Relaxed structures: Pmn21 WTe2(001) on P63mc AlN(11-20)

5 cells of WTe2(001) on 4 of AlN(11-20), with [110] along [1-101]; the film is strained by +1.9% and −4.5% in the plane and +2.1% along its normal. The learned potential PET-MAD placed the film on the substrate, for up to three pairs of terminations. DFT then relaxed up to 6 Å on each side of the interface, with the rest of the substrate held and the rest of the film rigid, and the same atoms of each slab alone.

The interface (96 Al, 96 N, 40 Te and 20 W atoms), relaxed in r2SCAN+rVV10:
252
Lattice="4.9718 5.3721 0 -9.9436 10.7442 0 0 0 44.8" pbc="T T F"
N 0.623 4.478 6.771
N -1.865 6.269 6.77
N 3.107 6.269 6.77
N -4.349 9.85 6.771
N 0.623 9.85 6.771
N -6.837 11.641 6.77
N -1.865 11.641 6.77
N -4.349 15.223 6.771
Al -0.103 0.734 6.941
Al -2.587 4.64 6.938
Al 2.385 4.64 6.938
Al -5.074 6.106 6.941
Al -0.103 6.106 6.941
Al -7.559 10.012 6.938
Al -2.587 10.012 6.938
Al -5.074 11.478 6.941
N 0.591 1.79 8.29
N -1.895 3.582 8.289
Al 0.001 3.568 8.252
N 3.077 3.582 8.289
N -4.381 7.162 8.29
Al -2.484 7.176 8.253
N 0.591 7.162 8.29
Al 2.488 7.176 8.253
Al -4.971 8.94 8.252
Al 0.001 8.94 8.252
N -6.867 8.954 8.289
N -1.895 8.954 8.289
Al -7.456 12.548 8.253
N -4.381 12.534 8.29
Al -2.484 12.548 8.253
Al -4.971 14.312 8.252
N 0.577 4.468 9.845
N -1.909 6.277 9.846
N 3.063 6.277 9.846
N -4.395 9.84 9.845
N 0.577 9.84 9.845
N -6.881 11.649 9.846
N -1.909 11.649 9.846
N -4.395 15.212 9.845
Al -0.009 0.891 9.865
Al -2.494 4.482 9.864
Al 2.478 4.482 9.864
Al -4.981 6.263 9.865
Al -0.009 6.263 9.865
Al -7.466 9.854 9.864
Al -2.494 9.854 9.864
Al -4.981 11.635 9.865
N 0.582 1.79 11.398
N -1.904 3.582 11.398
Al -0.009 3.579 11.4
N 3.068 3.582 11.398
N -4.389 7.162 11.398
Al -2.494 7.166 11.4
N 0.582 7.162 11.398
Al 2.477 7.166 11.4
N -6.876 8.954 11.398
Al -4.98 8.951 11.4
N -1.904 8.954 11.398
Al -0.009 8.951 11.4
Al -7.466 12.538 11.4
N -4.39 12.534 11.398
Al -2.494 12.538 11.4
Al -4.98 14.323 11.4
Al -0.008 0.895 12.947
Al -2.494 4.477 12.947
N 0.58 4.477 12.947
Al 2.478 4.477 12.947
Al -4.98 6.267 12.947
N -1.906 6.267 12.947
Al -0.008 6.267 12.947
N 3.066 6.267 12.947
Al -7.466 9.849 12.947
N -4.392 9.849 12.947
Al -2.494 9.849 12.947
N 0.58 9.849 12.947
N -6.878 11.639 12.947
Al -4.98 11.639 12.947
N -1.906 11.639 12.947
N -4.392 15.221 12.947
N 0.58 1.791 14.497
N -1.906 3.581 14.497
Al -0.008 3.581 14.497
N 3.066 3.581 14.497
N -4.392 7.163 14.497
Al -2.494 7.163 14.497
N 0.58 7.163 14.497
Al 2.477 7.163 14.497
N -6.878 8.954 14.497
Al -4.98 8.954 14.497
N -1.906 8.954 14.497
Al -0.008 8.954 14.497
Al -7.466 12.535 14.497
N -4.392 12.535 14.497
Al -2.494 12.535 14.497
Al -4.98 14.326 14.497
Al -0.008 0.895 16.048
Al -2.494 4.477 16.048
N 0.58 4.477 16.048
Al 2.478 4.477 16.048
Al -4.98 6.267 16.048
N -1.906 6.267 16.048
Al -0.008 6.267 16.048
N 3.066 6.267 16.048
Al -7.466 9.849 16.048
N -4.392 9.849 16.048
Al -2.494 9.849 16.048
N 0.58 9.849 16.048
N -6.878 11.639 16.048
Al -4.98 11.639 16.048
N -1.906 11.639 16.048
N -4.392 15.221 16.048
N 0.58 1.791 17.599
N -1.906 3.581 17.599
Al -0.008 3.581 17.599
N 3.066 3.581 17.599
N -4.392 7.163 17.599
Al -2.494 7.163 17.599
N 0.58 7.163 17.599
Al 2.477 7.163 17.599
N -6.878 8.954 17.599
Al -4.98 8.954 17.599
N -1.906 8.954 17.599
Al -0.008 8.954 17.599
Al -7.466 12.535 17.599
N -4.392 12.535 17.599
Al -2.494 12.535 17.599
Al -4.98 14.326 17.599
N -1.904 6.267 19.148
N -4.389 15.222 19.148
Al -0.006 0.896 19.154
Al -2.494 4.477 19.151
N 0.582 4.476 19.151
Al 2.479 4.477 19.153
Al -4.982 6.268 19.152
Al -0.007 6.267 19.152
N 3.068 6.267 19.151
Al -7.463 9.848 19.154
N -4.393 9.847 19.154
N 0.58 9.849 19.151
Al -2.496 9.851 19.153
N -6.877 11.64 19.152
Al -4.979 11.639 19.155
N -1.908 11.642 19.154
N 0.58 1.784 20.707
N -1.908 3.59 20.703
Al -0.007 3.578 20.693
N 3.066 3.589 20.707
N -4.395 7.154 20.704
Al -2.497 7.169 20.685
N 0.58 7.154 20.703
Al 2.478 7.167 20.692
Al -4.982 8.949 20.701
Al -0.011 8.948 20.692
N -6.88 8.961 20.707
N -1.911 8.963 20.704
Al -7.463 12.536 20.697
N -4.396 12.527 20.71
Al -2.495 12.539 20.703
Al -4.978 14.322 20.687
Al 0 0.888 22.297
Al -2.491 4.494 22.285
N 0.599 4.481 22.263
Al 2.491 4.487 22.297
Al -4.98 6.255 22.29
N -1.893 6.269 22.25
Al 0.002 6.26 22.295
N 3.077 6.269 22.269
Al -7.449 9.849 22.303
N -4.385 9.846 22.273
N 0.585 9.847 22.264
Al -2.494 9.862 22.295
N -6.864 11.633 22.269
Al -4.965 11.625 22.302
N -1.897 11.636 22.27
N -4.375 15.227 22.254
Al -0.095 3.445 23.633
Al -2.587 7.309 23.611
Al 2.387 7.328 23.629
Al -0.115 8.804 23.634
Al -7.558 12.672 23.637
Al -5.048 14.168 23.603
Al -5.059 8.818 23.674
Al -2.551 12.663 23.681
N 0.61 1.798 23.788
N -1.867 3.6 23.772
N 3.119 3.562 23.778
N -4.361 7.158 23.773
N 0.615 7.171 23.781
N -6.84 8.948 23.791
N -1.887 8.952 23.785
N -4.333 12.533 23.788
Te -3.512 5.702 26.621
Te -4.54 9.041 26.641
Te -5.655 12.248 26.727
Te 3.39 4.741 26.797
Te 2.43 7.851 26.783
Te -1.074 8.366 27.237
Te -2.125 11.672 27.187
Te -0.11 5.144 27.318
Te -8.134 9.536 27.304
Te 0.842 1.978 27.405
W -3.441 7.537 28.588
W -4.445 10.809 28.646
W -2.451 4.319 28.706
W 3.513 6.494 28.834
W -6.086 8.443 28.798
W -0.111 10.524 28.78
W -5.454 14.026 28.755
W 0.877 7.281 28.919
W 1.874 4.113 28.984
W -7.076 11.65 28.951
Te -2.426 9.694 30.177
Te -3.389 12.916 30.243
Te -1.485 6.481 30.261
Te -0.472 3.27 30.369
Te -9.381 10.754 30.372
Te -4.967 6.97 30.762
Te 0.947 9.141 30.857
Te -5.911 10.17 30.86
Te 1.94 5.902 30.982
Te -6.945 13.411 30.965
Te -0.479 1.488 33.997
Te -1.473 4.712 33.997
Te -2.467 7.935 33.997
Te -3.462 11.158 33.997
Te -4.456 14.381 33.997
Te 2.01 4.167 34.601
Te 1.016 7.391 34.601
Te -5.944 8.465 34.601
Te 0.022 10.614 34.601
Te -6.939 11.688 34.601
W -1.627 2.905 35.991
W 4.339 5.054 35.991
W -2.622 6.128 35.991
W -3.616 9.351 35.991
W -4.611 12.575 35.991
W 1.007 2.07 36.194
W 0.012 5.293 36.194
W -0.982 8.516 36.194
W -7.943 9.591 36.194
W -1.976 11.739 36.194
Te -3.631 4.027 37.594
Te 2.335 6.176 37.594
Te -4.626 7.25 37.594
Te -5.62 10.473 37.594
Te -6.615 13.697 37.594
Te -0.14 3.485 38.186
Te -1.135 6.708 38.186
Te -2.129 9.932 38.186
Te -9.089 11.006 38.186
Te -3.123 13.155 38.186

The strained slab of Pmn21 WTe2(001) alone (40 Te and 20 W atoms), relaxed in r2SCAN+rVV10:
60
Lattice="4.9718 5.3721 0 -9.9436 10.7442 0 0 0 25.6" pbc="T T F"
Te 3.366 4.674 7.071
Te -3.595 5.748 7.071
Te 2.371 7.897 7.071
Te -4.589 8.972 7.071
Te -5.584 12.195 7.071
Te 0.827 1.936 7.657
Te -0.168 5.16 7.657
Te -1.162 8.383 7.657
Te -8.123 9.457 7.657
Te -2.157 11.606 7.657
W -2.494 4.314 9.068
W 3.472 6.463 9.068
W -3.488 7.537 9.068
W -4.482 10.76 9.068
W -5.477 13.983 9.068
W 1.838 4.085 9.245
W 0.844 7.308 9.245
W -6.117 8.383 9.245
W -0.15 10.531 9.245
W -7.111 11.606 9.245
Te -0.486 3.238 10.651
Te -1.48 6.461 10.651
Te -2.475 9.684 10.651
Te -9.435 10.759 10.651
Te -3.469 12.908 10.651
Te 1.942 5.873 11.247
Te -5.019 6.947 11.247
Te 0.947 9.096 11.247
Te -6.013 10.17 11.247
Te -7.008 13.394 11.247
Te -0.61 1.412 14.35
Te -1.604 4.635 14.35
Te -2.599 7.858 14.35
Te -3.593 11.082 14.35
Te -4.587 14.305 14.35
Te 1.879 4.091 14.955
Te 0.885 7.314 14.955
Te -6.076 8.388 14.955
Te -0.11 10.537 14.955
Te -7.07 11.612 14.955
W -1.759 2.828 16.345
W 4.207 4.977 16.345
W -2.753 6.051 16.345
W -3.747 9.275 16.345
W -4.742 12.498 16.345
W 0.875 1.993 16.548
W -0.119 5.216 16.548
W -1.113 8.44 16.548
W -8.074 9.514 16.548
W -2.108 11.663 16.548
Te 2.204 6.099 17.947
Te -4.757 7.173 17.947
Te 1.209 9.322 17.947
Te -5.751 10.397 17.947
Te -6.746 13.62 17.947
Te -0.271 3.409 18.54
Te -1.266 6.632 18.54
Te -2.26 9.855 18.54
Te -9.221 10.93 18.54
Te -3.255 13.078 18.54
